Relaxed surfaces of Be8Se3S5 (Cm)

Miller indices refer to the conventional cell with roughly a = 12.1 Å, b = 7.0 Å, c = 5.8 Å, beta = 90.0°. A slab's termination, or an adsorbate's site, needn't be the most stable one. Unless it was free, the lattice is the bulk crystal's, which may come from another functional.

A (100) slab (16 Be, 10 S and 6 Se atoms), relaxed in r2SCAN with the first 16 atoms held:
32
Lattice="5.7881 0 0 0 7.0228 0 0 0 24.0205" pbc="T T F"
Be 2.939 1.757 9.906
Be 2.939 5.266 9.906
S 5.055 1.754 9.955
S 5.055 5.268 9.955
Be 5.722 3.511 10.918
Se 2.167 0 10.989
Be 5.719 0 10.987
Se 2.154 3.511 10.973
S 5.068 0 13.033
Se 5.054 3.511 13.031
Be 2.933 0 13.081
Be 2.833 3.511 13.083
S 2.167 1.739 14.036
S 2.167 5.284 14.036
Be 0.034 1.699 14.061
Be 0.034 5.323 14.061
Se 5.105 0 6.784
S 5.085 3.511 6.966
Be 3.102 0 7.388
Be 3.171 3.511 7.426
S 2.163 1.767 7.906
Be 5.745 1.79 7.918
Be 5.745 5.233 7.918
S 2.163 5.256 7.906
S 5.049 1.745 16.055
Be 2.854 1.75 16.065
Be 2.854 5.273 16.065
S 5.049 5.278 16.055
Be 0.213 0 16.608
Be 0.211 3.511 16.566
Se 2.211 0 17.22
Se 2.204 3.511 17.198

A (010) slab (24 Be, 15 S and 9 Se atoms), relaxed in r2SCAN:
48
Lattice="5.7881 0 0 -0.0003 12.1621 0 0 0 24.4369" pbc="T T F"
S 2.138 2.992 6.959
S 5.042 5.004 6.953
Be 3.11 4.692 7.329
Be 0.209 3.305 7.421
Se 2.158 12.067 8.534
Se 2.103 6.109 8.626
Be 5.626 6.086 8.648
Se 5.067 8.225 8.555
Be 2.827 2.007 8.671
S 5.025 2.025 8.728
Be 0.168 0.233 9.14
Be 3.071 7.967 9.118
S 2.123 3.051 10.444
Be 5.779 3.119 10.439
Be 5.774 9.111 10.443
Be 2.889 11.136 10.376
Be 2.892 5.003 10.452
S 5.011 5.086 10.46
S 2.145 9.146 10.491
S 5.03 11.129 10.466
Be 2.772 2.108 12.218
Se 5.005 2.053 12.218
Se 2.121 6.096 12.218
Be 5.661 6.105 12.218
S 5.041 8.147 12.218
Be 2.912 8.194 12.218
Se 2.13 12.147 12.218
Be 5.698 12.09 12.218
S 2.145 9.146 13.946
S 2.123 3.051 13.992
Be 5.779 3.119 13.998
Be 2.892 5.003 13.985
S 5.011 5.086 13.977
Be 5.774 9.111 13.994
S 5.03 11.129 13.971
Be 2.889 11.136 14.06
Be 0.168 0.233 15.297
Be 3.071 7.967 15.319
S 5.025 2.025 15.709
Be 2.827 2.007 15.766
Se 2.103 6.109 15.811
Be 5.626 6.086 15.789
Se 5.067 8.225 15.882
Se 2.158 12.067 15.903
Be 0.209 3.305 17.015
Be 3.11 4.692 17.108
S 2.138 2.992 17.478
S 5.042 5.004 17.484

A (100) slab (16 Be, 10 S and 6 Se atoms), relaxed in r2SCAN with the first 16 atoms held:
32
Lattice="5.7881 0 0 0 7.0228 0 0 0 24.1356" pbc="T T F"
Be 2.833 0 10.126
Se 5.055 0 10.075
Be 2.933 3.511 10.124
S 5.068 3.511 10.076
Be 0.034 1.812 11.105
S 2.167 1.773 11.079
Be 0.034 5.211 11.105
S 2.167 5.25 11.079
Be 2.939 1.757 13.031
Be 2.939 5.266 13.031
S 5.055 1.754 13.079
S 5.055 5.268 13.079
Be 5.722 3.511 14.043
Se 2.167 0 14.114
Be 5.719 0 14.111
Se 2.154 3.511 14.097
S 5.104 1.774 6.948
S 5.104 5.249 6.948
Be 3.217 1.759 7.414
Be 3.217 5.264 7.414
Be 5.664 0 7.892
Se 2.14 0 7.956
Se 2.148 3.511 7.993
Be 5.655 3.511 7.981
S 5.062 0 16.162
Se 5.035 3.511 16.225
Be 2.859 0 16.28
Be 2.764 3.511 16.289
Be 0.303 1.689 16.715
Be 0.303 5.334 16.715
S 2.191 1.735 17.238
S 2.191 5.288 17.238

A (110) slab (16 Be, 10 S and 6 Se atoms), relaxed in r2SCAN with the first 16 atoms held:
32
Lattice="5.7881 0 0 -0.0002 7.0221 0 0 0 24.0706" pbc="T T F"
Be 0.034 1.812 9.959
S 2.167 1.771 9.98
Be 5.722 5.207 9.957
Se 2.154 5.254 9.984
Se 5.055 0.014 11.013
Be 2.833 0.059 11.039
Be 2.94 3.453 10.97
S 5.055 3.494 10.996
Se 2.167 3.512 13.033
Be 5.719 3.51 13.032
Be 0.034 0 13.097
S 2.167 7.02 13.05
Be 2.94 1.696 14.013
S 5.055 1.739 14.035
Be 2.933 5.324 14.079
S 5.068 5.282 14.055
Se 2.201 0.016 6.767
S 2.187 3.493 6.932
Be 0.214 0.001 7.428
Be 0.28 3.508 7.425
Be 2.86 5.227 7.843
Be 2.849 1.792 7.929
S 5.049 5.244 7.916
S 5.061 1.776 7.952
Se 2.138 1.739 16.141
Be 5.654 1.719 16.101
S 2.166 5.29 16.075
Be 5.749 5.304 16.097
Be 3.128 3.582 16.647
Be 3.195 6.959 16.646
S 5.099 7.003 17.086
Se 5.114 3.53 17.252

A (310) slab (24 Be, 15 S and 9 Se atoms), relaxed in r2SCAN with the first 16 atoms held:
48
Lattice="5.7881 0 0 -0.0002 12.1634 0 0 0 22.7928" pbc="T T F"
S 2.167 0.017 10.517
Be 0.034 0.064 10.519
Be 2.939 4.018 10.461
S 5.055 4.045 10.501
Se 2.167 6.082 10.52
Be 5.719 6.08 10.518
Se 5.054 10.143 10.533
Be 2.833 10.169 10.578
Be 2.939 0.98 12.215
Be 5.722 3.005 12.214
S 5.055 1.002 12.258
Se 2.154 3.032 12.262
Be 2.933 7.127 12.332
S 5.068 7.103 12.29
Be 0.034 9.089 12.331
S 2.167 9.11 12.289
Se 2.169 0.149 6.844
Se 5.068 3.969 6.868
S 2.158 6.055 6.976
S 5.061 10.162 6.961
Be 3.13 10.485 7.343
Be 3.032 4.306 7.428
Be 0.22 5.8 7.434
Be 0.154 11.906 7.447
Be 2.927 7.033 8.639
Be 5.711 9.114 8.641
S 5.055 7.081 8.734
Se 2.155 9.12 8.702
Be 2.906 1.024 8.757
S 5.064 1.037 8.799
Be 0.009 3.038 8.751
S 2.165 3.018 8.776
S 2.167 6.104 14.05
S 5.057 10.128 14.028
Se 2.164 12.135 14.046
Be 5.704 0.008 14.055
Be 2.821 4.077 14.147
Se 5.055 4.079 14.067
Be 0.022 6.178 14.069
Be 2.92 10.049 14.064
Be 3.136 1.366 15.399
Be 0.25 2.687 15.411
Be 3.111 7.344 15.38
Be 0.147 8.851 15.377
S 5.064 0.975 15.795
S 5.061 7.096 15.778
S 2.169 3.068 15.856
Se 2.178 9.162 15.963
